Relaxed surfaces of Sc3Hf2Si4 (Pnma)

Miller indices refer to the conventional cell with roughly a = 6.9 Å, b = 13.4 Å, c = 7.2 Å. A slab's termination, or an adsorbate's site, needn't be the most stable one. Unless it was free, the lattice is the bulk crystal's, which may come from another functional.

A (101) slab (24 Hf, 36 Sc and 48 Si atoms), relaxed in r2SCAN:
108
Lattice="9.8995 0 0 0 13.5698 0 0 0 30.5879" pbc="T T F"
Si 9.119 10.177 7.648
Si 5.179 10.177 8.534
Si 2.736 10.177 8.715
Sc 0.785 8.138 8.849
Hf 7.294 8.6 8.76
Hf 7.294 11.755 8.76
Sc 0.785 12.216 8.849
Sc 5.608 1.12 9.165
Sc 5.608 5.665 9.165
Si 2.891 0.628 9.404
Si 8.371 0.563 9.404
Sc 3.135 3.392 9.386
Sc 8.177 3.392 9.354
Si 2.891 6.157 9.404
Si 8.371 6.222 9.404
Si 9.075 10.177 10.051
Hf 4.074 8.436 10.292
Hf 4.074 11.919 10.292
Hf 0.648 1.695 10.392
Hf 0.648 5.09 10.392
Si 5.67 3.392 10.635
Si 6.367 7.389 11.085
Si 6.367 12.966 11.085
Sc 1.606 10.177 11.181
Sc 6.592 10.177 11.257
Si 1.777 7.277 11.381
Si 1.777 13.078 11.381
Hf 7.472 1.67 11.945
Hf 7.472 5.115 11.945
Sc 9.028 8.032 11.912
Sc 9.028 12.323 11.912
Sc 4 1.33 11.996
Si 2.047 3.392 12.012
Sc 4 5.455 11.996
Si 9.484 3.392 12.114
Si 4.146 10.177 12.418
Si 5.731 3.392 13.15
Hf 2.417 8.49 13.633
Si 0.383 10.177 13.6
Si 7.863 10.177 13.637
Hf 2.417 11.865 13.633
Sc 0.848 1.278 13.743
Sc 0.848 5.507 13.743
Sc 5.875 8.117 13.7
Sc 5.875 12.238 13.7
Si 8.101 0.494 14.292
Si 8.101 6.291 14.292
Sc 3.312 3.392 14.436
Sc 8.288 3.392 14.489
Si 3.506 0.505 14.623
Si 3.506 6.28 14.623
Si 4.232 10.177 14.902
Hf 5.786 1.682 15.197
Hf 5.786 5.103 15.197
Hf 9.196 8.467 15.391
Hf 9.196 11.888 15.391
Si 0.851 3.392 15.686
Si 1.577 7.29 15.965
Si 1.577 13.065 15.965
Sc 6.694 10.177 16.099
Sc 1.77 10.177 16.152
Si 6.881 7.278 16.296
Si 6.881 13.076 16.296
Sc 4.234 8.063 16.845
Sc 4.234 12.292 16.845
Sc 9.107 1.332 16.888
Sc 9.107 5.453 16.888
Hf 2.665 1.705 16.955
Si 4.699 3.392 16.988
Si 7.119 3.392 16.951
Hf 2.665 5.08 16.955
Si 9.25 10.177 17.438
Si 0.936 3.392 18.169
Si 5.498 10.177 18.474
Sc 1.082 8.114 18.592
Hf 7.51 8.455 18.643
Si 3.035 10.177 18.576
Hf 7.51 11.899 18.643
Sc 1.082 12.24 18.592
Sc 5.954 1.247 18.676
Sc 5.954 5.538 18.676
Si 3.305 0.492 19.207
Si 3.305 6.293 19.207
Sc 8.39 3.392 19.331
Sc 3.476 3.392 19.407
Si 8.614 0.604 19.503
Si 8.614 6.181 19.503
Si 9.312 10.177 19.953
Hf 4.434 8.48 20.196
Hf 4.434 11.875 20.196
Hf 1.008 1.651 20.296
Hf 1.008 5.134 20.296
Si 5.906 3.392 20.537
Si 6.61 7.348 21.184
Si 2.191 7.413 21.184
Sc 1.947 10.177 21.201
Sc 6.805 10.177 21.234
Si 2.191 12.942 21.184
Si 6.61 13.007 21.184
Sc 9.373 7.905 21.423
Sc 9.373 12.45 21.423
Sc 4.297 1.353 21.739
Sc 4.297 5.432 21.739
Hf 7.688 1.815 21.828
Hf 7.688 4.97 21.828
Si 2.347 3.392 21.872
Si 9.802 3.392 22.054
Si 5.863 3.392 22.94

A (231) slab (32 Hf, 48 Sc and 64 Si atoms), relaxed in r2SCAN:
144
Lattice="15.7776 0 0 -3.355 16.4586 0 0 0 25.0902" pbc="T T F"
Sc -2.732 15.32 7.606
Si 14.245 3.82 7.664
Si 10.138 7.698 8.033
Hf 9.131 5.34 8.06
Si 8.007 12.163 8.218
Hf 0.176 5.69 8.3
Si 14.135 7.664 8.284
Si 11.937 11.192 8.272
Sc 7.377 7.771 8.394
Si 8.843 16.07 8.448
Si 10.334 3.147 8.49
Hf 2.674 9.916 8.596
Si 4.707 15.896 8.561
Sc 0.53 2.258 8.72
Sc 3.611 13.398 8.688
Sc 2.017 16.226 8.708
Sc 5.178 5.343 8.759
Si 4.688 8.106 8.776
Si 0.584 8.281 8.758
Hf 9.558 10.222 8.839
Si 2.495 0.212 8.914
Si 2.468 4.528 8.941
Sc 12.392 5.553 8.873
Sc -1.117 10.573 8.864
Sc 10.326 13.616 8.93
Si -2.6 13.049 9.006
Hf -0.221 14.112 8.959
Hf 6.942 14.356 9.013
Sc 7.455 2.449 9.104
Si 11.106 16.443 9.13
Hf 12.737 2.225 9.167
Sc 5.872 10.722 9.276
Si 1.239 11.957 9.438
Sc 12.121 8.717 9.63
Hf 3.91 2.455 9.686
Sc 10.034 0.785 9.901
Si 14.617 4.139 10.004
Si 7.569 5.449 10.07
Hf 2.512 7.02 10.115
Hf 9.508 7.255 10.711
Si 7.707 9.337 10.734
Si 1.849 14.024 10.687
Si 3.911 9.268 10.82
Si 5.578 12.916 10.882
Sc -2.802 15.143 10.915
Hf 11.959 11.562 10.985
Si 5.778 1.243 11.052
Si 1.691 1.405 11.085
Sc 9.914 3.971 11.119
Si 3.804 4.838 11.066
Sc -1.081 7.026 11.074
Sc 1.039 9.587 11.138
Hf 9.256 15.813 11.149
Hf 3.226 11.783 11.31
Sc 8.316 12.214 11.28
Sc 14.785 1.602 11.406
Sc 5.896 7.282 11.411
Si -1.713 9.811 11.435
Si 10.008 9.819 11.434
Sc 4.134 15.401 11.355
Hf 0.344 16.037 11.432
Sc 1.114 4.227 11.523
Si 11.884 6.369 11.506
Si 8.081 1.78 11.72
Si 11.917 1.856 11.713
Hf 6.205 3.876 11.715
Sc -0.532 12.517 11.683
Si 6.93 14.765 11.719
Si 10.634 13.651 11.921
Hf 13.223 4.182 12.24
Sc 5.783 10.457 12.395
Si 8.123 5.801 12.519
Si 1.277 7.144 12.571
Sc 3.617 2.488 12.695
Hf 11.954 8.763 12.85
Si 11.188 15.752 13.17
Sc 9.932 0.428 13.408
Hf 3.195 9.069 13.375
Si 13.261 11.089 13.377
Si 1.319 11.165 13.371
Si -0.885 14.638 13.371
Si 13.294 6.576 13.584
Sc 8.286 8.717 13.567
Si -0.608 3.126 13.657
Si 11.113 3.134 13.655
Sc 3.504 5.663 13.679
Sc 10.392 11.343 13.685
Hf 5.701 13.366 13.658
Sc 1.911 14.002 13.736
Sc 1.084 0.731 13.81
Hf 6.174 1.162 13.78
Hf 12.567 13.59 13.941
Sc 8.361 3.358 13.952
Sc 10.481 5.919 14.016
Si 5.596 8.107 14.024
Sc -0.514 8.974 13.972
Si 7.709 11.54 14.005
Si 3.622 11.702 14.038
Hf 13.219 1.383 14.105
Si 3.823 0.029 14.208
Sc 8.847 14.26 14.175
Si 5.489 3.677 14.27
Si 1.693 3.608 14.356
Hf -0.107 5.69 14.379
Si 4.196 15.379 14.403
Hf 6.888 5.925 14.975
Si 1.831 7.496 15.021
Si 10.561 8.806 15.086
Sc -0.634 12.159 15.19
Hf 5.49 10.49 15.404
Sc 13.056 4.228 15.46
Si 8.161 0.988 15.653
Sc 3.528 2.223 15.815
Hf 12.441 10.72 15.923
Sc 1.945 10.496 15.986
Si 10.716 12.96 15.96
Si 6.932 8.417 16.149
Hf -0.896 15.047 16.077
Hf 6.267 15.292 16.131
Si 8.646 16.355 16.084
Sc 10.518 2.372 16.226
Sc 12.786 7.392 16.217
Si 6.905 12.733 16.176
Sc 11.497 15.787 16.16
Hf -0.158 2.723 16.251
Si 8.816 4.664 16.332
Si 4.712 4.839 16.314
Sc 4.222 7.602 16.331
Sc 8.87 10.687 16.371
Sc 4.028 13.177 16.382
Sc 2.434 16.005 16.402
Hf 6.726 3.029 16.494
Si 1.338 13.507 16.529
Si -0.934 9.798 16.6
Si 12.98 13.333 16.642
Sc 2.023 5.174 16.696
Si 13.24 1.753 16.818
Si 11.043 5.281 16.806
Hf 9.224 7.255 16.79
Si 1.393 0.782 16.872
Hf 0.269 7.605 17.03
Si -0.738 5.246 17.057
Si 10.933 9.125 17.427
Sc 8.778 14.083 17.484

A (010) slab (8 Hf, 12 Sc and 16 Si atoms), relaxed in r2SCAN:
36
Lattice="6.9057 0 0 0 7.093 0 0 0 27.5536" pbc="T T F"
Si 4.531 0.087 7.613
Si 1.078 3.46 7.613
Sc 3.346 4.817 8.425
Sc 6.799 5.823 8.425
Hf 2.372 1.299 8.591
Hf 5.825 2.248 8.591
Si 0.279 0.826 10.352
Si 3.732 2.721 10.352
Sc 1.137 3.575 10.419
Si 5.429 4.434 10.406
Si 1.976 6.205 10.406
Sc 4.59 7.064 10.419
Hf 2.314 1.282 12.084
Hf 5.767 2.265 12.084
Sc 3.39 4.783 12.464
Sc 6.843 5.856 12.464
Si 4.592 0.224 13.282
Si 1.139 3.323 13.282
Si 5.766 3.77 14.271
Si 2.314 6.869 14.271
Sc 0.063 1.237 15.09
Sc 3.516 2.31 15.09
Hf 1.139 4.828 15.47
Hf 4.592 5.811 15.47
Sc 2.316 0.029 17.134
Si 4.929 0.888 17.147
Si 1.476 2.659 17.147
Sc 5.768 3.518 17.134
Si 3.174 4.373 17.201
Si 6.627 6.267 17.201
Hf 1.081 4.845 18.962
Hf 4.534 5.794 18.962
Sc 0.106 1.27 19.129
Sc 3.559 2.276 19.129
Si 5.828 3.633 19.941
Si 2.375 7.006 19.941

A (132) slab (32 Hf, 48 Sc and 64 Si atoms), relaxed in r2SCAN:
144
Lattice="15.5263 0 0 2.9026 16.5444 0 0 0 25.2912" pbc="T T F"
Si 2.22 7.555 7.639
Sc 13.311 11.347 7.687
Hf 10.879 4.865 7.818
Si 12.316 2.712 8.237
Si 0.745 2.725 8.27
Si 8.662 14.486 8.327
Si 17.408 15.388 8.305
Hf 7.598 4.547 8.446
Hf 4.934 0.42 8.486
Sc 9.682 2.285 8.479
Si 5.014 10.731 8.522
Sc 2.467 4.992 8.558
Si 6.835 7.079 8.56
Si 2.999 2.183 8.732
Sc 2.288 10.289 8.707
Si 9.001 10.375 8.717
Hf 10.424 12.626 8.739
Sc 3.858 13.336 8.738
Si 13.035 13.735 8.778
Sc 14.769 16.231 8.765
Hf 1.362 0.014 8.906
Si 7.069 1.931 8.859
Sc 13.148 8.069 8.924
Sc 14.341 4.615 9.017
Hf 4.33 8.049 9.093
Si 5.126 5.528 9.23
Si 11.315 10.084 9.203
Si 15.084 10.166 9.236
Hf 7.175 12.264 9.165
Sc 15.664 12.957 9.182
Sc 9.502 7.547 9.325
Si 6.288 14.816 9.281
Sc 11.035 15.849 9.283
Sc 14.306 1.489 9.635
Hf 16.301 7.681 9.768
Si 11.736 5.995 10.043
Si 9.506 4.788 10.129
Sc 6.996 9.34 10.098
Hf 4.986 3.139 10.214
Si 10.05 0.785 10.768
Si 2.38 12.527 10.808
Si 6.244 0.711 10.876
Hf 1.432 2.781 10.944
Sc 13.109 11.475 10.942
Hf 17.167 15.113 10.943
Sc 11.726 3.217 11.012
Si 16.281 5.355 11.044
Si 11.128 13.646 11.043
Sc 3.522 0.504 11.171
Si 2.789 8.68 11.22
Hf 4.378 10.844 11.15
Sc 8.486 14.461 11.244
Sc 7.049 6.145 11.286
Si 14.321 8.852 11.275
Si 12.387 0.383 11.395
Hf 13.676 14.708 11.372
Si 0.823 0.245 11.475
Sc 8.169 2.789 11.5
Sc 9.585 11.103 11.54
Si 14.421 3.682 11.643
Sc 11.645 8.53 11.566
Sc 3.428 5.82 11.71
Hf 13.754 6.289 11.719
Hf 16.416 10.464 11.655
Sc 5.008 14.136 11.75
Si 6.897 11.893 11.77
Si 5.099 8.249 11.859
Si 8.923 8.315 11.906
Si 15.639 13.012 11.954
Hf 10.222 5.861 12.418
Sc 11.089 16.151 12.45
Si 3.44 3.035 12.62
Si 5.606 4.184 12.671
Sc 16.385 7.612 12.841
Hf 14.35 1.358 12.873
Si 11.835 10.751 13.337
Si 3.025 15.449 13.385
Si 6.849 15.515 13.432
Sc 6.941 9.627 13.541
Si 5.051 11.871 13.522
Hf 10.817 0.93 13.572
Sc 5.618 1.399 13.581
Si 10.151 3.537 13.649
Hf 11.058 13.299 13.636
Sc 15.829 15.234 13.726
Sc 0.876 4.43 13.791
Si 8.223 6.974 13.817
Sc 2.363 12.66 13.751
Si 12.185 6.836 13.897
Hf 13.798 9.055 13.919
Sc 1.997 1.074 14.005
Sc 3.462 9.302 14.047
Si 13.153 14.911 14.016
Sc 5.523 6.715 14.12
Hf 7.57 12.919 14.141
Si 9.159 15.083 14.071
Si 8.29 1.864 14.247
Si 16.346 10.117 14.248
Sc 12.846 4.002 14.279
Hf 7.614 4.438 14.347
Hf 10.307 8.65 14.349
Sc 14.366 12.289 14.349
Si 2.802 6.508 14.415
Si 14.522 6.434 14.523
Si 9.568 11.237 14.484
Hf 4.059 4.08 15.077
Si 12.836 1.224 15.248
Si 15.066 2.431 15.162
Sc 4.952 14.423 15.193
Hf 11.173 16.083 15.523
Sc 10.266 5.73 15.657
Sc 16.439 7.914 16.008
Si 5.66 8.948 16.01
Sc 17.973 16.217 15.966
Si 3.92 1.691 16.061
Sc 11.81 10.807 16.11
Hf 4.773 11.5 16.126
Si 12.39 13.597 16.055
Si 16.16 13.68 16.089
Hf 7.618 15.715 16.198
Sc 10.231 2.604 16.274
Si 1.977 5.288 16.432
Hf 7.684 7.205 16.385
Sc 14.326 15.694 16.367
Sc 12.706 7.532 16.526
Si 14.44 10.029 16.513
Si 6.047 5.036 16.559
Sc 8.09 10.427 16.553
Hf 17.05 11.137 16.553
Si 2.947 13.388 16.574
Sc 9.66 13.475 16.584
Si 2.211 0.14 16.731
Sc 6.579 2.227 16.734
Hf 1.447 2.672 16.845
Sc 14.89 4.934 16.812
Hf 4.112 6.799 16.805
Si 6.934 13.032 16.769
Si 8.3 4.494 17.022
Si 10.066 8.376 16.986
Si 3.286 9.277 16.964
Si 12.256 4.507 17.055
Hf 13.693 2.354 17.473
Sc 14.163 12.416 17.604
Si 9.728 16.209 17.652

A (121) slab (24 Hf, 36 Sc and 48 Si atoms), relaxed in r2SCAN:
108
Lattice="9.8995 0 0 -0.2649 16.795 0 0 0 28.2532" pbc="T T F"
Sc 7.84 13.49 7.495
Si 0.314 12.673 8.387
Sc 0.3 15.393 8.464
Sc 8.653 10.364 8.593
Hf 2.028 10.578 8.652
Sc 6.367 4.299 8.833
Si 7.453 15.705 8.896
Hf 5.149 14.242 9.223
Si 3.008 15.805 9.233
Si 4.213 11.754 9.446
Si 6.609 11.941 9.369
Hf 3.739 5.768 9.52
Si 4.126 3.188 9.644
Sc 5.63 0.816 9.691
Si 2.712 8.242 9.748
Hf 2.172 1.318 9.833
Si 7.881 8.102 9.892
Sc 5.318 9.169 9.878
Hf 2.242 13.333 10.316
Si 6.085 6.485 10.376
Si 0.347 11.353 10.542
Si 0.12 2.74 10.617
Si 7.588 2.738 10.677
Sc 8.523 13.63 10.695
Sc 8.807 5.383 10.89
Si 1.478 6.39 10.858
Hf 8.932 0.286 10.959
Hf 0.32 8.724 10.987
Si 1.087 15.723 11
Si 6.337 15.488 11.224
Sc 2.913 10.523 11.521
Sc 7.815 10.529 11.493
Hf 2.234 4.031 11.63
Si 4.008 1.861 11.797
Sc 5.583 4.304 12.051
Sc 5.39 12.644 12.083
Sc 3.699 15.786 12.132
Sc 3.77 7.351 12.335
Hf 7.14 7.672 12.549
Si 5.359 9.8 12.541
Sc 6.468 1.155 12.71
Sc 1.545 1.157 12.77
Si 2.739 12.925 12.999
Hf 8.951 2.991 13.147
Hf 0.412 11.423 13.174
Si 8.038 12.746 13.308
Si 1.739 9.016 13.506
Si 9.22 8.987 13.524
Sc 0.602 14.802 13.574
Si 9.021 0.388 13.696
Si 7.836 5.372 13.656
Sc 0.571 6.33 13.655
Hf 6.967 15.135 13.749
Si 3.197 5.151 13.951
Si 1.356 3.595 14.302
Hf 7.22 10.407 14.504
Sc 3.981 2.417 14.598
Si 6.616 3.375 14.597
Si 5.431 8.359 14.557
Sc 3.685 10.739 14.679
Si 2.548 16.525 14.747
Si 4.967 16.554 14.73
Si 6.149 12.795 14.945
Hf 5.5 5.756 15.106
Hf 3.875 14.118 15.079
Si 1.549 12.617 15.255
Sc 3.007 7.59 15.483
Sc 7.984 7.591 15.543
Hf 7.311 1.074 15.704
Si 8.828 15.741 15.712
Sc 0.782 1.396 15.918
Sc 0.589 9.756 16.122
Sc 8.869 4.442 16.202
Sc 8.797 12.897 16.17
Si 0.545 6.885 16.456
Hf 2.319 4.716 16.623
Sc 1.375 15.019 16.733
Sc 6.372 15.012 16.76
Si 7.85 10.053 17.029
Hf 4.232 0.023 17.266
Hf 5.52 8.461 17.295
Si 3.2 9.818 17.253
Si 3.074 2.357 17.395
Sc 5.645 3.363 17.363
Si 4.432 6.006 17.636
Si 6.864 6.009 17.576
Sc 5.664 11.911 17.558
Si 3.941 14.189 17.711
Si 8.367 2.262 17.877
Hf 2.045 12.209 17.937
Si 6.57 0.645 18.361
Hf 2.38 7.429 18.421
Sc 8.869 16.372 18.376
Si 1.84 0.504 18.505
Si 0.426 5.558 18.609
Sc 8.822 7.93 18.563
Hf 0.814 2.979 18.733
Si 0.074 13.788 18.807
Si 7.578 13.6 18.885
Si 1.28 9.737 19.02
Hf 9.038 11.299 19.03
Sc 8.085 4.448 19.42
Si 6.734 9.836 19.357
Hf 2.259 14.963 19.601
Sc 5.534 15.177 19.661
Sc 3.987 10.149 19.79
Si 3.973 12.868 19.867
Sc 6.347 12.051 20.758

A (301) slab (40 Hf, 60 Sc and 80 Si atoms), relaxed in r2SCAN:
180
Lattice="13.5698 0 0 0 22.3716 0 0 0 24.9447" pbc="T T F"
Si 3.392 14.035 7.655
Si 10.177 21.55 7.651
Hf 1.631 7.313 7.82
Hf 5.154 7.313 7.82
Hf 8.475 11.004 7.838
Hf 11.879 11.004 7.838
Sc 10.177 6.07 7.874
Si 3.392 1.626 7.982
Sc 1.366 3.692 8.021
Sc 5.418 3.692 8.021
Si 10.177 8.942 7.975
Sc 3.392 9.856 7.975
Sc 7.948 14.629 8.022
Sc 12.407 14.629 8.022
Sc 10.177 17.157 7.967
Sc 3.392 21.009 7.96
Si 10.177 2.991 8.078
Si 0.613 9.734 8.114
Si 6.172 9.734 8.114
Si 7.377 17.336 8.056
Si 12.977 17.336 8.056
Si 7.213 5.784 8.182
Si 13.142 5.784 8.182
Si 3.392 18.154 8.196
Si 0.487 21.261 8.207
Si 6.298 21.261 8.207
Si 10.177 12.896 8.468
Hf 1.72 16.046 8.484
Hf 5.065 16.046 8.484
Sc 8.219 0.975 8.562
Sc 12.136 0.975 8.562
Si 3.392 5.366 8.623
Hf 8.447 19.759 8.557
Hf 11.908 19.759 8.557
Sc 1.306 12.381 8.781
Sc 5.479 12.381 8.781
Sc 8.089 7.972 9.716
Sc 12.266 7.972 9.716
Si 10.177 15.004 9.675
Hf 1.731 0.549 9.813
Hf 5.054 0.549 9.813
Hf 8.5 4.226 9.822
Hf 11.855 4.226 9.822
Si 3.392 7.48 9.783
Sc 1.317 19.128 9.921
Sc 5.468 19.128 9.921
Si 7.303 10.693 10.246
Si 13.052 10.693 10.246
Si 10.177 2.023 10.283
Sc 3.392 3.126 10.27
Sc 10.177 10.427 10.286
Si 3.392 11.442 10.338
Si 0.537 14.496 10.307
Si 6.248 14.496 10.307
Si 3.392 17.084 10.332
Si 10.177 18.695 10.273
Sc 10.177 21.681 10.314
Si 0.472 2.791 10.383
Si 6.313 2.791 10.383
Sc 3.392 14.208 10.384
Si 7.256 21.436 10.43
Si 13.098 21.436 10.43
Si 10.177 6.106 10.645
Hf 1.698 9.277 10.616
Hf 5.087 9.277 10.616
Hf 8.472 13.024 10.649
Hf 11.883 13.024 10.649
Sc 1.26 5.613 10.712
Sc 5.524 5.613 10.712
Sc 8.101 16.713 10.669
Sc 12.254 16.713 10.669
Si 3.392 20.898 10.776
Si 10.177 8.225 11.812
Si 3.392 0.705 11.937
Sc 8.081 1.153 12.083
Sc 12.273 1.153 12.083
Hf 8.479 19.807 12.094
Hf 11.876 19.807 12.094
Sc 1.28 12.411 12.157
Sc 5.505 12.411 12.157
Hf 1.7 16.127 12.166
Hf 5.085 16.127 12.166
Sc 10.177 3.663 12.44
Si 7.323 3.933 12.371
Si 13.031 3.933 12.371
Si 0.508 7.695 12.385
Si 6.277 7.695 12.385
Si 3.392 4.738 12.473
Sc 3.392 7.454 12.484
Si 3.392 10.319 12.487
Si 10.177 12.053 12.457
Sc 10.177 14.918 12.461
Si 10.177 17.634 12.472
Sc 3.392 18.709 12.505
Si 7.293 14.677 12.56
Si 13.061 14.677 12.56
Si 0.539 18.439 12.573
Si 6.246 18.439 12.573
Hf 8.485 6.245 12.779
Hf 11.87 6.245 12.779
Sc 8.065 9.961 12.788
Sc 12.29 9.961 12.788
Hf 1.694 2.565 12.851
Hf 5.091 2.565 12.851
Sc 1.297 21.219 12.861
Sc 5.488 21.219 12.861
Si 10.177 21.667 13.007
Si 3.392 14.147 13.132
Si 10.177 1.474 14.169
Sc 8.045 16.758 14.233
Sc 12.309 16.758 14.233
Sc 1.316 5.658 14.276
Sc 5.469 5.658 14.276
Hf 1.687 9.347 14.295
Hf 5.098 9.347 14.295
Hf 8.482 13.094 14.329
Hf 11.872 13.094 14.329
Si 3.392 16.265 14.3
Si 0.471 0.936 14.514
Si 6.313 0.936 14.514
Sc 3.392 0.691 14.631
Si 10.177 5.288 14.613
Si 7.322 7.876 14.638
Si 13.033 7.876 14.638
Sc 10.177 8.163 14.561
Si 10.177 10.93 14.607
Si 7.257 19.58 14.562
Si 13.098 19.58 14.562
Si 3.392 3.677 14.671
Si 0.518 11.679 14.699
Si 6.267 11.679 14.699
Sc 3.392 11.944 14.659
Sc 10.177 19.245 14.675
Si 3.392 20.348 14.662
Sc 8.102 3.243 15.023
Sc 12.253 3.243 15.023
Hf 1.715 18.146 15.122
Hf 5.07 18.146 15.122
Hf 8.516 21.822 15.132
Hf 11.839 21.822 15.132
Sc 1.304 14.399 15.229
Sc 5.481 14.399 15.229
Si 10.177 14.892 15.162
Si 3.392 7.368 15.27
Sc 8.091 9.991 16.164
Sc 12.264 9.991 16.164
Si 10.177 17.006 16.322
Hf 1.662 2.612 16.388
Hf 5.123 2.612 16.388
Sc 1.434 21.396 16.383
Sc 5.351 21.396 16.383
Hf 8.505 6.326 16.461
Hf 11.85 6.326 16.461
Si 3.392 9.476 16.476
Si 7.271 1.11 16.738
Si 13.083 1.11 16.738
Si 10.177 4.217 16.749
Si 7.398 12.638 16.83
Si 12.957 12.638 16.83
Si 0.428 16.588 16.763
Si 6.357 16.588 16.763
Si 0.592 5.036 16.889
Si 6.193 5.036 16.889
Sc 1.163 7.743 16.923
Sc 5.622 7.743 16.923
Sc 8.151 18.68 16.924
Sc 12.203 18.68 16.924
Si 3.392 19.38 16.867
Sc 10.177 1.362 16.985
Sc 3.392 5.214 16.978
Sc 10.177 12.516 16.969
Si 3.392 13.429 16.969
Si 10.177 20.746 16.963
Hf 1.69 11.368 17.106
Hf 5.095 11.368 17.106
Hf 8.416 15.059 17.124
Hf 11.939 15.059 17.124
Sc 3.392 16.301 17.071
Si 3.392 0.822 17.294
Si 10.177 8.337 17.289

A (011) slab (16 Hf, 24 Sc and 32 Si atoms), relaxed in r2SCAN:
72
Lattice="6.9057 0 0 0 15.3118 0 0 0 26.707" pbc="T T F"
Si 4.492 2.675 7.567
Si 5.866 10.331 7.567
Sc 0.074 4.403 7.805
Sc 3.378 12.059 7.805
Si 1.414 6.809 7.9
Si 2.039 14.465 7.9
Sc 5.741 7.423 8.412
Sc 4.618 15.079 8.412
Sc 3.415 4.925 8.728
Sc 0.038 12.581 8.728
Hf 2.377 1.829 8.875
Hf 1.076 9.485 8.875
Si 0.315 0.068 9.314
Si 3.138 7.724 9.314
Hf 5.778 2.3 9.84
Hf 4.581 9.956 9.84
Si 5.775 4.968 10.171
Si 4.584 12.624 10.171
Si 1.183 3.775 10.262
Si 2.27 11.431 10.262
Hf 1.121 6.438 10.618
Hf 2.332 14.094 10.618
Si 3.741 0.989 11.017
Si 6.617 8.645 11.017
Hf 4.563 6.924 11.409
Hf 5.796 14.58 11.409
Sc 1.145 1.39 11.788
Sc 2.308 9.046 11.788
Sc 3.4 3.795 11.94
Sc 0.053 11.451 11.94
Si 5.449 1.792 12.585
Si 4.91 9.448 12.585
Sc 6.862 4.287 12.87
Si 2.312 6.361 12.949
Sc 3.497 11.943 12.87
Si 1.141 14.017 12.949
Sc 3.409 0.083 13.837
Si 4.594 5.665 13.758
Sc 0.044 7.739 13.837
Si 5.764 13.321 13.758
Si 1.996 2.578 14.122
Si 1.457 10.234 14.122
Sc 6.853 0.575 14.767
Sc 3.506 8.231 14.767
Sc 4.598 2.98 14.919
Sc 5.76 10.636 14.919
Hf 2.343 5.102 15.298
Hf 1.11 12.758 15.298
Si 0.288 3.381 15.69
Si 3.165 11.037 15.69
Hf 5.784 5.588 16.089
Hf 4.574 13.244 16.089
Si 4.636 0.595 16.445
Si 5.723 8.251 16.445
Si 1.131 7.058 16.536
Si 2.322 14.714 16.536
Hf 2.325 2.07 16.867
Hf 1.128 9.726 16.867
Si 3.767 4.302 17.393
Si 6.591 11.958 17.393
Hf 5.83 2.541 17.832
Hf 4.528 10.197 17.832
Sc 3.491 7.101 17.979
Sc 6.868 14.757 17.979
Sc 1.165 4.603 18.295
Sc 2.288 12.259 18.295
Si 5.492 5.217 18.807
Si 4.867 12.873 18.807
Sc 6.831 7.623 18.902
Sc 3.527 15.279 18.902
Si 1.039 1.695 19.14
Si 2.413 9.351 19.14

A (120) slab (24 Hf, 36 Sc and 48 Si atoms), relaxed in r2SCAN:
108
Lattice="7.093 0 0 0 19.3622 0 0 0 29.1679" pbc="T T F"
Si 2.699 19.117 7.375
Hf 1.448 1.982 7.846
Hf 2.345 16.479 7.836
Si 3.191 3.808 7.925
Sc 7.069 18.625 7.925
Si 0.996 8.696 8.417
Sc 1.308 5.698 8.505
Si 3.413 14.158 8.516
Sc 5.833 15.48 8.455
Si 4.467 18.064 8.657
Sc 3.562 8.143 8.798
Si 6.716 12.529 8.761
Sc 4.678 1.621 8.856
Sc 2.074 11.173 9.008
Si 6.893 3.511 9.331
Si 6.253 7.414 9.314
Hf 4.825 5.153 9.379
Hf 5.95 10.081 9.401
Si 0.765 16.819 9.892
Si 0.187 1.25 10.133
Hf 1.288 14.12 10.122
Hf 2.258 19 10.11
Sc 3.588 16.209 10.547
Sc 2.3 3.287 10.742
Si 2.669 6.291 10.743
Sc 4.755 13.079 10.692
Si 3.774 10.117 10.877
Si 0.201 11.704 10.981
Si 6.173 15.591 11.189
Sc 5.85 18.499 11.178
Sc 1.278 8.731 11.303
Sc 0.025 5.664 11.353
Si 3.767 1.145 11.734
Hf 5.802 2.836 11.745
Hf 4.855 7.719 11.662
Si 4.352 5.057 12.001
Si 2.745 14.342 12.356
Hf 2.316 11.656 12.579
Hf 1.273 16.546 12.577
Si 3.324 18.204 12.598
Sc 7.063 13.729 12.976
Sc 1.244 0.861 13.138
Sc 5.821 10.606 13.055
Si 0.908 3.811 13.191
Si 3.335 9.192 13.311
Si 6.859 7.672 13.407
Si 4.47 13.106 13.572
Sc 4.775 16.038 13.636
Sc 2.298 6.277 13.7
Sc 3.498 3.202 13.797
Hf 4.825 0.374 14.172
Hf 5.821 5.231 14.196
Si 6.871 18.067 14.156
Si 6.29 2.577 14.409
Si 0.803 11.86 14.758
Hf 1.272 9.205 14.972
Hf 2.268 14.062 14.996
Si 0.222 15.731 15.012
Sc 3.595 11.234 15.371
Sc 4.796 8.159 15.467
Sc 2.318 17.76 15.532
Si 2.623 1.33 15.596
Si 0.234 6.764 15.761
Si 3.758 5.244 15.856
Si 6.185 10.625 15.977
Sc 5.849 13.575 16.03
Sc 1.272 3.83 16.113
Sc 0.03 0.707 16.192
Hf 4.777 2.78 16.589
Si 3.769 15.594 16.57
Hf 5.82 17.252 16.591
Si 4.349 0.095 16.812
Si 2.741 9.379 17.167
Hf 1.291 11.6 17.423
Si 3.326 13.291 17.434
Hf 2.238 6.717 17.506
Sc 7.069 8.772 17.815
Sc 5.815 5.705 17.865
Sc 1.243 15.3 17.989
Si 0.92 18.207 17.979
Si 6.892 2.732 18.187
Si 3.319 4.319 18.29
Si 4.424 8.146 18.424
Sc 4.793 11.149 18.426
Sc 2.338 1.358 18.476
Sc 3.505 17.59 18.621
Hf 5.805 0.317 19.046
Si 6.906 13.186 19.035
Hf 4.835 14.799 19.058
Si 6.328 16.98 19.275
Hf 1.143 4.356 19.766
Hf 2.268 9.284 19.789
Si 0.2 10.925 19.837
Si 0.84 7.022 19.854
Sc 5.019 3.263 20.16
Sc 2.415 12.816 20.312
Si 0.377 1.907 20.407
Sc 3.531 6.294 20.37
Si 2.626 15.734 20.511
Si 3.681 0.278 20.652
Sc 5.785 8.738 20.662
Sc 1.26 18.319 20.713
Si 6.097 5.74 20.751
Si 3.902 10.629 21.243
Sc 0.024 15.173 21.243
Hf 5.645 12.455 21.321
Hf 4.748 17.32 21.332
Si 4.394 14.681 21.793
